Relaxed structures from a DFT study of these cases:
- pseudomorphic Zr on bare cubic TaN(100)
- Zr (P63/mmc)

They can include metastable forms and reference structures, such as a clean host or a free molecule. Learned potentials proposed many of the starting structures, and made any amorphous part.

Whole layers (N3Ta3Zr, net moment 0.2 μB), relaxed in r2SCAN+rVV10 with the first 2 atoms held:
7
Lattice="3.1022 0 0 0 3.1022 0 0 0 26.5" pbc="T T F"
Ta 0 0 2
N 1.551 1.551 2
Ta 1.551 1.551 4.117
N 0 0 4.24
N 1.551 1.551 6.337
Ta 0 0 6.553
Zr 1.551 1.551 8.636

Whole layers (N3Ta3Zr, net moment 1.3 μB), relaxed in r2SCAN+rVV10 with the first 2 atoms held:
7
Lattice="3.1022 0 0 0 3.1022 0 0 0 26.5" pbc="T T F"
Ta 0 0 2
N 1.551 1.551 2
N 0 0 4.215
Ta 1.551 1.551 4.152
N 1.551 1.551 6.313
Ta 0 0 6.836
Zr 0 0 9.571

Whole layers (N3Ta3Zr), relaxed in r2SCAN+rVV10 with the first 2 atoms held:
7
Lattice="3.1022 0 0 0 3.1022 0 0 0 26.5" pbc="T T F"
Ta 0 0 2
N 1.551 1.551 2
N 0 0 4.039
Ta 1.551 1.551 4.278
Ta 0 0 6.39
N 1.551 1.551 7.155
Zr 0 1.551 8.861

Whole layers (N3Ta3Zr, net moment 0.3 μB), relaxed in PBEsol with the first 2 atoms held:
7
Lattice="3.1022 0 0 0 3.1022 0 0 0 26.5" pbc="T T F"
Ta 0 0 2
N 1.551 1.551 2
Ta 1.551 1.551 4.131
N 0 0 4.191
N 1.551 1.551 6.331
Ta 0 0 6.461
Zr 1.551 1.551 8.562

Whole layers (N3Ta3Zr, net moment 0.1 μB), relaxed in rev-vdW-DF2 with the first 2 atoms held:
7
Lattice="3.1022 0 0 0 3.1022 0 0 0 26.5" pbc="T T F"
Ta 0 0 2
N 1.551 1.551 2
Ta 1.551 1.551 4.144
N 0 0 4.236
N 1.551 1.551 6.368
Ta 0 0 6.551
Zr 1.551 1.551 8.658

Whole layers (N3Ta3Zr, net moment 0.2 μB), relaxed in RPBE with the first 2 atoms held:
7
Lattice="3.1022 0 0 0 3.1022 0 0 0 26.5" pbc="T T F"
Ta 0 0 2
N 1.551 1.551 2
Ta 1.551 1.551 4.154
N 0 0 4.286
N 1.551 1.551 6.427
Ta 0 0 6.649
Zr 1.551 1.551 8.771

Whole layers (N3Ta3Zr2, net moment 0.7 μB), relaxed in r2SCAN+rVV10 with the first 2 atoms held:
8
Lattice="3.1022 0 0 0 3.1022 0 0 0 26.5" pbc="T T F"
Ta 0 0 2
N 1.551 1.551 2
N 0 0 4.037
Ta 1.551 1.551 4.266
Ta 0 0 6.35
N 1.551 1.551 7.107
Zr 0 1.551 8.934
Zr 1.551 0 11.222

Whole layers (N3Ta3Zr2, net moment 0.8 μB), relaxed in r2SCAN+rVV10 with the first 2 atoms held:
8
Lattice="3.1022 0 0 0 3.1022 0 0 0 26.5" pbc="T T F"
Ta 0 0 2
N 1.551 1.551 2
Ta 1.551 1.551 4.143
N 0 0 4.253
N 1.551 1.551 6.305
Ta 0 0 6.727
Zr 0 0 9.664
Zr 1.551 1.551 11.804

Whole layers (N3Ta3Zr2, net moment 0.4 μB), relaxed in PBEsol with the first 2 atoms held:
8
Lattice="3.1022 0 0 0 3.1022 0 0 0 26.5" pbc="T T F"
Ta 0 0 2
N 1.551 1.551 2
N 0 0 4.136
Ta 1.551 1.551 4.195
Ta 0 0 6.365
N 1.551 1.551 6.393
Zr 1.551 1.551 8.674
Zr 0 0 10.87

Whole layers (N3Ta3Zr2, net moment 0.3 μB), relaxed in rev-vdW-DF2 with the first 2 atoms held:
8
Lattice="3.1022 0 0 0 3.1022 0 0 0 26.5" pbc="T T F"
Ta 0 0 2
N 1.551 1.551 2
N 0 0 4.215
Ta 1.551 1.551 4.17
N 1.551 1.551 6.387
Ta 0 0 6.502
Zr 1.551 1.551 8.746
Zr 0 0 10.981

Whole layers (N3Ta3Zr2, net moment 0.5 μB), relaxed in RPBE with the first 2 atoms held:
8
Lattice="3.1022 0 0 0 3.1022 0 0 0 26.5" pbc="T T F"
Ta 0 0 2
N 1.551 1.551 2
Ta 1.551 1.551 4.168
N 0 0 4.3
N 1.551 1.551 6.435
Ta 0 0 6.662
Zr 1.551 1.551 8.915
Zr 0 0 11.213

Whole layers (N3Ta3Zr2, net moment 0.5 μB), relaxed in r2SCAN+rVV10 with the first 2 atoms held:
8
Lattice="3.1022 0 0 0 3.1022 0 0 0 26.5" pbc="T T F"
Ta 0 0 2
N 1.551 1.551 2
Ta 1.551 1.551 4.129
N 0 0 4.255
N 1.551 1.551 6.337
Ta 0 0 6.565
Zr 1.551 1.551 8.745
Zr 0 0 10.996

Whole layers (N3Ta3Zr3, net moment 0.5 μB), relaxed in r2SCAN+rVV10 with the first 2 atoms held:
9
Lattice="3.1022 0 0 0 3.1022 0 0 0 26.5" pbc="T T F"
Ta 0 0 2
N 1.551 1.551 2
N 0 0 4.037
Ta 1.551 1.551 4.274
Ta 3.102 0 6.378
N 1.551 1.551 7.159
Zr 3.102 1.551 8.885
Zr 1.551 3.102 11.49
Zr 0 1.551 13.667

Whole layers (N3Ta3Zr3), relaxed in PBEsol with the first 2 atoms held:
9
Lattice="3.1022 0 0 0 3.1022 0 0 0 26.5" pbc="T T F"
Ta 0 0 2
N 1.551 1.551 2
Ta 1.553 1.553 4.144
N 0.002 0.002 4.171
N 1.555 1.555 6.343
Ta 0.003 0.003 6.433
Zr 1.556 1.556 8.616
Zr 0.007 0.007 11.157
Zr 1.559 1.559 13.275

Whole layers (N3Ta3Zr3), relaxed in rev-vdW-DF2 with the first 2 atoms held:
9
Lattice="3.1022 0 0 0 3.1022 0 0 0 26.5" pbc="T T F"
Ta 0 0 2
N 1.551 1.551 2
Ta 1.551 1.551 4.149
N 0 0 4.222
N 1.551 1.551 6.375
Ta 0 0 6.533
Zr 1.551 1.551 8.705
Zr 0 0 11.293
Zr 1.551 1.551 13.444

Whole layers (N3Ta3Zr3), relaxed in RPBE with the first 2 atoms held:
9
Lattice="3.1022 0 0 0 3.1022 0 0 0 26.5" pbc="T T F"
Ta 0 0 2
N 1.551 1.551 2
Ta 1.169 1.169 4.255
N 2.707 2.707 4.764
N 1.165 1.165 6.656
Ta 2.726 2.726 6.965
Zr 1.16 1.16 9.155
Zr 2.711 2.711 11.915
Zr 1.159 1.159 14.104

Whole layers (N3Ta3Zr3, net moment 0.3 μB), relaxed in r2SCAN+rVV10 with the first 2 atoms held:
9
Lattice="3.1022 0 0 0 3.1022 0 0 0 26.5" pbc="T T F"
Ta 0 0 2
N 1.551 1.551 2
Ta 1.557 1.557 4.12
N 0.007 0.007 4.238
N 1.558 1.558 6.337
Ta 0.007 0.007 6.56
Zr 1.559 1.559 8.699
Zr 0.009 0.009 11.398
Zr 1.56 1.56 13.567

Whole layers (N3Ta3Zr3, net moment 0.1 μB), relaxed in r2SCAN+rVV10 with the first 2 atoms held:
9
Lattice="3.1022 0 0 0 3.1022 0 0 0 26.5" pbc="T T F"
Ta 0 0 2
N 1.551 1.551 2
Ta 1.166 1.166 4.098
N 2.706 2.706 4.399
N 1.178 1.178 6.356
Ta 2.749 2.749 6.646
Zr 1.16 1.16 8.786
Zr 2.709 2.709 11.492
Zr 1.159 1.159 13.659
